Relaxed surfaces of CHf2B2 (P63/mmc)

Miller indices refer to the conventional cell with roughly a = 3.2 Å, c = 12.3 Å. A slab's termination, or an adsorbate's site, needn't be the most stable one. Unless it was free, the lattice is the bulk crystal's, which may come from another functional.

A (10-12) slab (20 B, 10 C and 20 Hf atoms), relaxed in r2SCAN:
50
Lattice="3.1968 0 0 0 13.547 0 0 0 27.8571" pbc="T T F"
Hf 0 9.07 7.546
B 1.598 7.234 7.763
B 0 6.906 8.499
Hf 1.598 4.934 8.68
C 1.598 10.067 8.7
C 0 3.391 8.768
Hf 1.598 1.827 9.199
B 0 13.487 9.478
Hf 1.598 8.18 10.074
Hf 0 10.987 10.074
B 1.598 12.998 10.09
B 0 6.178 10.186
B 1.598 5.797 11.012
Hf 0 3.822 11.135
C 1.598 2.24 11.388
C 0 9.065 11.377
Hf 0 0.69 11.739
B 1.598 12.208 11.787
Hf 0 7.077 12.575
B 0 11.838 12.622
B 1.598 5.063 12.703
Hf 1.598 9.849 12.735
B 0 4.686 13.535
Hf 1.598 2.701 13.634
C 0 1.116 13.929
C 1.598 7.889 13.929
Hf 1.598 13.078 14.223
B 0 11.092 14.322
Hf 1.598 5.93 15.122
B 0 3.94 15.236
B 1.598 10.715 15.155
Hf 0 8.701 15.282
Hf 0 1.541 16.118
B 1.598 3.57 16.07
C 0 6.713 16.48
C 1.598 13.538 16.469
Hf 0 11.957 16.722
B 1.598 9.982 16.846
B 0 9.601 17.671
B 1.598 2.78 17.767
Hf 0 4.791 17.783
Hf 1.598 7.598 17.783
B 0 2.292 18.379
Hf 1.598 0.404 18.658
C 0 12.387 19.089
C 1.598 5.711 19.157
Hf 1.598 10.845 19.177
B 0 8.872 19.358
B 1.598 8.544 20.094
Hf 0 6.708 20.311

A (10-13) slab (40 B, 20 C and 40 Hf atoms), relaxed in r2SCAN:
100
Lattice="6.3937 0 0 1.5984 14.8945 0 0 0 26.4907" pbc="T T F"
C 1.598 14.751 7.614
B 3.201 10.762 8.223
B 6.388 10.764 8.224
Hf 4.793 12.648 8.274
Hf 1.598 12.745 8.255
C 1.598 6.74 8.554
C 4.795 6.741 8.553
B 1.598 3.203 8.656
B 4.795 3.2 8.657
Hf 3.197 5.126 8.701
Hf 6.394 5.124 8.706
Hf 3.194 8.29 8.72
Hf 6.396 8.289 8.716
B 1.596 10.274 8.844
Hf 1.525 0.618 8.886
Hf 4.869 0.619 8.884
B 4.796 10.287 8.857
B 3.197 2.582 9.13
B 6.393 2.648 9.199
C 3.211 13.335 9.717
C 6.378 13.335 9.716
B 1.597 9.24 10.405
B 4.796 9.238 10.41
Hf 3.202 11.24 10.643
Hf 6.388 11.24 10.644
B 3.197 1.544 10.735
B 6.394 1.531 10.718
C 3.197 5.136 10.927
C 6.394 5.148 10.939
Hf 1.601 6.747 10.949
Hf 4.792 6.748 10.949
Hf 1.602 3.542 11.007
Hf 4.792 3.542 11.008
B 3.196 8.715 11.159
B 6.394 8.714 11.158
Hf 4.797 13.933 11.22
Hf 1.597 13.928 11.258
B 1.601 1.014 11.47
B 4.792 1.015 11.471
C 1.598 11.813 12.099
C 4.795 11.824 12.096
B 3.196 7.69 12.712
B 6.394 7.695 12.715
Hf 1.598 9.685 12.923
Hf 4.796 9.682 12.927
B 3.197 14.884 13.018
B 6.393 14.883 13.018
C 1.598 3.588 13.245
C 4.795 3.588 13.245
Hf 3.196 5.199 13.221
Hf 6.394 5.196 13.216
Hf 3.197 1.98 13.274
Hf 6.394 1.977 13.269
B 1.598 7.186 13.472
B 4.796 7.187 13.473
Hf 3.197 12.385 13.568
Hf 6.393 12.388 13.564
B 1.599 14.38 13.779
B 4.795 14.375 13.776
C 6.394 10.246 14.394
C 3.197 10.257 14.391
B 1.596 6.162 15.021
B 4.798 6.161 15.02
Hf 3.198 8.142 15.233
Hf 6.392 8.137 15.271
B 1.599 13.355 15.332
B 4.795 13.356 15.333
Hf 1.596 0.428 15.541
Hf 4.798 0.427 15.542
Hf 1.595 3.633 15.483
Hf 4.799 3.633 15.483
C 3.197 2.028 15.552
C 6.394 2.039 15.564
B 3.197 5.645 15.773
B 6.394 5.631 15.756
Hf 1.594 10.83 15.847
Hf 4.801 10.83 15.846
B 3.198 12.83 16.086
B 6.393 12.832 16.081
C 1.585 8.734 16.774
C 4.811 8.734 16.775
B 3.197 4.528 17.292
B 6.394 4.593 17.361
Hf 1.672 6.558 17.605
Hf 4.722 6.557 17.606
B 3.199 11.796 17.646
B 6.393 11.783 17.633
Hf 6.394 2.05 17.789
Hf 3.197 2.052 17.785
B 1.599 3.972 17.835
B 4.795 3.976 17.833
Hf 1.601 13.78 17.77
Hf 4.793 13.781 17.774
C 1.599 0.436 17.937
C 4.795 0.435 17.938
Hf 3.197 9.325 18.235
Hf 6.396 9.422 18.216
B 1.595 11.308 18.267
B 4.801 11.306 18.266
C 3.197 7.319 18.877

A (10-14) slab (20 B, 10 C and 20 Hf atoms), relaxed in r2SCAN:
50
Lattice="3.1968 0 0 0 16.5982 0 0 0 24.6238" pbc="T T F"
B 0 1.126 7.693
Hf 0 15.117 7.854
Hf 1.598 3.058 8.004
B 1.598 0.448 8.08
C 0 4.687 8.073
C 0 13.012 8.208
B 1.598 8.779 8.304
Hf 1.598 6.212 8.454
Hf 0 10.737 8.626
B 0 8.191 8.828
B 1.598 15.82 9.606
Hf 1.598 13.259 9.708
Hf 0 1.163 10.08
C 1.598 2.757 10.196
C 1.598 11.046 10.177
B 0 6.92 10.256
B 0 15.214 10.28
Hf 0 4.361 10.443
Hf 1.598 8.857 10.778
B 1.598 6.297 10.929
B 0 13.968 11.643
Hf 0 11.421 11.792
Hf 1.598 15.909 12.148
C 0 0.911 12.312
B 1.598 5.064 12.308
C 0 9.21 12.312
B 1.598 13.355 12.315
Hf 1.598 2.51 12.476
Hf 0 6.998 12.832
B 0 4.451 12.98
B 1.598 12.122 13.694
Hf 1.598 9.562 13.845
Hf 0 14.058 14.181
B 0 3.205 14.344
C 1.598 7.374 14.447
B 0 11.499 14.368
C 1.598 15.662 14.428
Hf 0 0.658 14.543
Hf 1.598 5.16 14.916
B 1.598 2.599 15.018
B 0 10.228 15.796
Hf 0 7.683 15.998
Hf 1.598 12.207 16.17
B 1.598 9.641 16.319
C 0 5.407 16.416
B 1.598 1.373 16.544
C 0 13.732 16.55
Hf 1.598 15.361 16.62
Hf 0 3.303 16.77
B 0 0.696 16.931

A (20-23) slab (32 B, 16 C and 32 Hf atoms), relaxed in r2SCAN with the first 33 atoms held:
80
Lattice="3.1968 0 0 1.5984 26.0851 0 0 0 27.7719" pbc="T T F"
Hf 3.197 4.745 11.611
B 1.598 19.629 11.742
C 1.598 3.216 12.071
B 3.197 12.887 12.399
Hf 3.197 1.686 12.53
B 3.197 19.335 12.617
Hf 3.197 8.134 12.749
Hf 1.598 10.899 12.704
C 1.598 22.559 12.727
B 3.197 25.783 12.836
Hf 1.598 17.347 12.923
B 1.598 6.146 13.055
C 3.197 15.817 13.383
B 1.598 25.489 13.711
Hf 1.598 14.288 13.842
B 3.197 5.852 13.929
C 1.598 9.076 14.039
Hf 3.197 23.501 14.017
B 3.197 12.3 14.148
Hf 1.598 20.736 14.061
Hf 1.598 3.864 14.235
B 3.197 18.747 14.367
C 3.197 2.334 14.695
B 1.598 12.006 15.023
Hf 1.598 0.804 15.155
B 1.598 18.454 15.242
Hf 3.197 10.018 15.329
Hf 1.598 7.252 15.373
C 3.197 21.678 15.351
Hf 3.197 16.466 15.547
B 1.598 24.901 15.46
B 3.197 5.264 15.679
C 1.598 14.936 16.007
Hf 3.197 9.711 7.616
B 1.598 7.909 7.972
B 3.197 7.618 8.726
C 1.598 10.853 8.714
Hf 1.598 22.276 8.887
Hf 1.598 5.642 9.066
C 3.197 4.109 9.309
B 3.197 20.454 9.259
Hf 1.598 2.589 9.903
Hf 3.197 11.729 10.043
B 1.598 20.19 10.003
C 3.197 23.358 9.959
Hf 1.598 8.986 10.181
B 3.197 0.727 10.364
Hf 3.197 18.249 10.394
B 3.197 7.016 10.457
C 1.598 16.671 10.637
B 1.598 0.301 11.039
Hf 3.197 15.216 11.209
B 1.598 6.71 11.312
Hf 1.598 24.386 11.257
C 3.197 9.996 11.419
Hf 3.197 21.601 11.484
B 1.598 13.155 11.554
B 3.197 24.624 16.315
B 1.598 4.835 16.378
Hf 3.197 13.401 16.445
Hf 1.598 22.643 16.591
C 3.197 8.164 16.726
B 1.598 11.429 16.765
Hf 3.197 19.86 16.819
Hf 3.197 2.984 16.858
B 1.598 17.868 17.038
C 1.598 1.463 17.447
B 3.197 11.141 17.638
B 3.197 17.454 17.698
Hf 1.598 26.013 17.687
Hf 1.598 9.17 17.854
C 1.598 20.891 18.115
B 3.197 24.056 18.064
Hf 1.598 15.601 18.158
C 3.197 14.11 18.745
B 1.598 23.79 18.817
Hf 1.598 12.594 18.994
Hf 3.197 21.974 19.188
B 3.197 10.555 19.408
B 1.598 10.413 19.883

A (11-28) slab (40 B, 20 C and 40 Hf atoms), relaxed in r2SCAN:
100
Lattice="5.5371 0 0 0 17.787 0 0 0 25.3471" pbc="T T F"
C 5.432 2.138 7.676
Hf 0.817 4.143 7.654
C 0.105 11.032 7.676
Hf 4.721 13.036 7.654
B 0.052 6.444 7.823
B 5.485 15.338 7.823
Hf 4.645 0.001 7.876
B 1.726 6.449 7.879
Hf 0.893 8.895 7.876
B 3.812 15.343 7.879
B 2.755 5.242 8.644
B 2.783 14.135 8.644
C 2.827 0.819 8.726
Hf 3.694 2.909 8.707
B 4.592 5.308 8.745
C 2.71 9.712 8.726
Hf 1.843 11.803 8.707
B 0.945 14.202 8.745
Hf 3.65 7.686 8.905
Hf 1.887 16.579 8.905
Hf 0.955 1.76 9.645
Hf 4.582 10.654 9.645
B 1.818 4.134 9.91
B 5.521 4.15 9.93
C 5.519 8.614 9.857
B 0.016 13.043 9.93
B 3.719 13.027 9.91
C 0.018 17.508 9.857
Hf 0.913 6.541 10.133
Hf 4.624 15.435 10.133
Hf 3.71 0.617 10.851
Hf 1.827 9.51 10.851
B 2.756 2.984 11.01
B 4.606 2.988 10.995
C 2.775 7.435 10.962
B 0.931 11.882 10.995
B 2.781 11.877 11.01
C 2.762 16.329 10.962
Hf 3.685 5.389 11.162
Hf 1.852 14.282 11.162
Hf 4.607 8.354 11.94
Hf 0.93 17.247 11.94
B 1.842 1.848 12.123
B 5.534 1.859 12.12
C 5.527 6.303 12.133
B 3.695 10.742 12.123
B 0.003 10.752 12.12
C 0.01 15.196 12.133
Hf 0.918 4.234 12.299
Hf 4.619 13.127 12.299
Hf 1.851 7.209 13.048
Hf 3.686 16.102 13.048
B 2.766 0.69 13.227
B 4.611 0.701 13.225
C 2.779 5.14 13.214
B 0.927 9.594 13.225
B 2.771 9.584 13.227
C 2.758 14.033 13.214
Hf 3.699 3.089 13.407
Hf 1.838 11.982 13.407
Hf 4.62 6.054 14.185
Hf 0.917 14.947 14.185
B 0.012 8.459 14.337
B 5.525 17.352 14.337
C 5.531 4.007 14.385
B 3.7 8.454 14.352
C 0.006 12.901 14.385
B 1.838 17.348 14.352
Hf 0.942 1.932 14.496
Hf 4.595 10.826 14.496
Hf 1.855 4.901 15.214
Hf 3.682 13.795 15.214
B 0.95 7.309 15.437
B 2.785 7.293 15.417
B 2.753 16.187 15.417
B 4.587 16.202 15.437
C 2.787 2.829 15.49
C 2.75 11.722 15.49
Hf 3.724 0.789 15.702
Hf 1.813 9.682 15.702
Hf 4.656 3.757 16.443
Hf 0.882 12.65 16.443
C 0.059 1.73 16.621
B 3.713 6.134 16.602
Hf 4.612 8.533 16.641
C 5.478 10.624 16.621
B 1.824 15.028 16.602
Hf 0.926 17.427 16.641
B 0.014 6.201 16.703
B 5.523 15.094 16.703
Hf 1.876 2.548 17.471
B 1.043 4.993 17.468
B 2.716 4.998 17.524
Hf 3.661 11.441 17.471
B 2.821 13.892 17.524
B 4.494 13.887 17.468
C 2.663 0.411 17.671
Hf 1.952 7.3 17.693
C 2.874 9.304 17.671
Hf 3.585 16.193 17.693

A (20-21) slab (32 B, 16 C and 32 Hf atoms), relaxed in r2SCAN with the first 38 atoms held:
80
Lattice="3.1968 0 0 1.5984 24.882 0 0 0 28.7872" pbc="T T F"
B 1.598 8.496 11.887
C 3.197 17.814 12.001
B 3.197 2.25 12.116
B 3.197 20.886 12.345
Hf 1.598 12.864 12.376
Hf 3.197 6.618 12.605
C 3.197 23.958 12.689
Hf 1.598 16.416 12.773
B 1.598 2.148 13.033
Hf 3.197 10.17 13.003
B 1.598 20.783 13.262
C 1.598 5.219 13.377
B 3.197 14.537 13.492
B 1.598 8.291 13.721
Hf 3.197 0.269 13.751
Hf 3.197 18.905 13.981
Hf 3.197 3.821 14.149
C 1.598 11.363 14.065
B 1.598 14.435 14.409
Hf 3.197 22.457 14.378
B 3.197 8.188 14.638
C 1.598 17.506 14.753
B 1.598 1.942 14.867
Hf 3.197 12.556 15.127
B 1.598 20.578 15.097
Hf 1.598 6.31 15.356
C 1.598 23.65 15.441
Hf 3.197 16.108 15.525
B 3.197 1.84 15.784
Hf 1.598 9.862 15.754
B 3.197 20.475 16.014
C 3.197 4.911 16.128
B 1.598 14.229 16.243
B 3.197 7.983 16.472
Hf 3.197 24.843 16.503
Hf 1.598 18.597 16.732
C 3.197 11.055 16.816
Hf 1.598 3.513 16.9
Hf 3.197 10.631 7.648
B 1.598 8.941 8.379
C 1.598 11.978 8.48
Hf 3.197 19.552 8.627
Hf 3.197 23.008 9.014
B 3.197 8.813 9.17
C 1.598 18.108 9.154
Hf 3.197 13.116 9.596
B 1.598 21.191 9.615
C 1.598 24.297 9.846
Hf 1.598 6.972 9.933
Hf 3.197 16.778 10.029
Hf 1.598 10.464 10.311
C 3.197 5.486 10.505
B 3.197 21.09 10.524
B 1.598 14.843 10.776
Hf 1.598 0.52 10.998
B 3.197 8.588 10.989
C 3.197 11.708 11.309
Hf 1.598 19.253 11.255
Hf 1.598 4.179 11.379
B 3.197 14.739 11.642
Hf 1.598 22.719 11.644
B 1.598 7.734 17.229
B 3.197 14.126 17.154
Hf 1.599 22.239 17.198
B 3.197 1.663 17.618
C 3.197 17.199 17.562
Hf 1.598 12.252 17.761
B 3.197 20.283 17.938
Hf 3.197 6.043 18.082
Hf 1.598 15.817 18.178
C 3.197 23.388 18.285
B 1.598 20.23 18.415
B 1.598 1.572 18.535
C 1.598 4.71 18.979
B 3.197 13.911 19.008
Hf 1.598 24.619 19.188
B 1.598 13.853 19.502
Hf 3.197 3.29 19.552
B 1.598 1.393 20.397
B 3.197 1.369 20.901
